Relaxed surfaces of Zr6FeBi2 (P-62m)

Miller indices refer to the conventional cell with roughly a = 7.8 Å, c = 3.5 Å. A slab's termination, or an adsorbate's site, needn't be the most stable one. Unless it was free, the lattice is the bulk crystal's, which may come from another functional.

A (10-10) slab (4 Bi, 2 Fe and 12 Zr atoms), relaxed in LDA:
18
Lattice="3.57 0 0 0 7.7921 0 0 0 27.0251" pbc="T T F"
Bi 1.785 3.837 7.746
Zr 0 6.258 7.905
Zr 1.785 0.986 8.623
Fe 0 0.004 10.008
Zr 0 3.14 10.151
Zr 1.785 5.888 10.195
Zr 1.785 0.936 11.697
Bi 1.785 3.872 12.442
Zr 0 6.246 12.762
Zr 0 2.35 14.264
Bi 1.785 7.768 14.584
Zr 1.785 4.832 15.328
Zr 1.785 1.992 16.83
Zr 0 7.036 16.875
Fe 0 3.9 17.017
Zr 1.785 4.882 18.402
Zr 0 2.362 19.12
Bi 1.785 7.733 19.279

A (11-20) slab (6 Bi, 3 Fe and 18 Zr atoms), relaxed in LDA with the first 9 atoms held:
27
Lattice="3.57 0 0 0 13.4963 0 0 0 25.5479" pbc="T T F"
Zr 1.785 5.157 11.396
Zr 1.785 8.339 11.396
Bi 1.785 2.249 12.315
Fe 0 6.748 12.315
Bi 1.785 11.247 12.315
Zr 0 0 13.164
Zr 0 4.11 13.838
Zr 0 9.387 13.838
Zr 1.785 6.748 14.152
Zr 1.785 1.578 7.666
Zr 1.785 11.919 7.666
Bi 1.785 4.556 8.305
Bi 1.785 8.941 8.305
Fe 0 0 8.382
Zr 0 6.748 9.411
Zr 0 2.676 9.961
Zr 0 10.821 9.961
Zr 1.785 0 10.285
Zr 1.785 1.605 15.234
Zr 1.785 11.891 15.234
Fe 0 0 16.288
Bi 1.785 4.47 16.312
Bi 1.785 9.027 16.312
Zr 0 6.748 16.483
Zr 0 2.406 17.483
Zr 0 11.091 17.483
Zr 1.785 0 18.025

A (21-30) slab (8 Bi, 4 Fe and 24 Zr atoms), relaxed in LDA with the first 12 atoms held:
36
Lattice="3.57 0 0 0 20.6159 0 0 0 25.8489" pbc="T T F"
Fe 0 7.363 11.253
Bi 1.785 2.945 12.103
Zr 0 10.242 12.251
Zr 1.785 16.114 12.601
Bi 1.785 19.143 12.954
Zr 1.785 7.71 13.057
Zr 0 5.06 13.248
Zr 1.785 12.99 13.202
Zr 0 0.897 13.363
Fe 0 14.726 13.804
Bi 1.785 10.308 14.654
Zr 0 17.604 14.801
Zr 1.785 1.347 7.638
Bi 1.785 4.369 7.661
Zr 1.785 18.886 8.266
Zr 0 6.617 8.619
Fe 0 20.583 8.674
Bi 1.785 16.097 9.46
Zr 0 2.899 9.695
Zr 1.785 8.698 10.119
Bi 1.785 11.772 10.285
Zr 1.785 0.337 10.529
Zr 1.785 5.547 10.651
Zr 0 18.263 10.721
Zr 0 14.137 10.949
Zr 1.785 2.808 15.081
Zr 0 8.119 15.349
Zr 0 12.551 15.514
Bi 1.785 5.839 15.599
Zr 1.785 15.079 15.56
Zr 1.785 20.259 15.743
Fe 0 1.529 16.504
Zr 0 3.95 17.107
Bi 1.785 17.492 17.31
Zr 0 19.743 18.072
Zr 1.785 1.568 18.176

A (11-21) slab (8 Bi, 4 Fe and 24 Zr atoms), relaxed in LDA with the first 18 atoms held:
36
Lattice="8.571 0 0 -2.055 8.3209 0 0 0 24.2872" pbc="T T F"
Zr 3.45 4.406 10.132
Fe 5.029 6.422 10.207
Zr 1.385 1.769 10.781
Zr 6.992 0.565 10.902
Zr -1.128 6.924 10.902
Zr 6.414 3.911 11.236
Zr 2.259 7.165 11.236
Bi 4.285 1.824 11.523
Bi 0.743 4.598 11.523
Fe 0 0 12.839
Zr 4.937 6.305 12.764
Zr 2.872 3.667 13.413
Zr 2.414 0.502 13.535
Zr -0.092 2.464 13.535
Zr 5.801 0.742 13.868
Zr -0.67 5.81 13.868
Bi 5.772 3.723 14.155
Bi 2.23 6.497 14.155
Zr 2.217 2.831 7.743
Fe 3.55 4.534 7.803
Zr 6.402 8.176 8.415
Bi 7.871 2.742 8.458
Zr 6.062 5.117 8.454
Zr 3.514 7.112 8.454
Bi 0.775 8.298 8.458
Zr 5.02 2.063 8.752
Zr 0.799 5.368 8.752
Fe 1.51 1.929 15.43
Zr 6.358 8.119 15.371
Zr 4.437 5.666 15.894
Zr 3.806 2.299 15.994
Zr 1.319 4.246 15.994
Zr 7.325 2.673 16.332
Zr 0.839 7.752 16.332
Bi 5.8 0.161 16.997
Bi -1.234 5.669 16.997
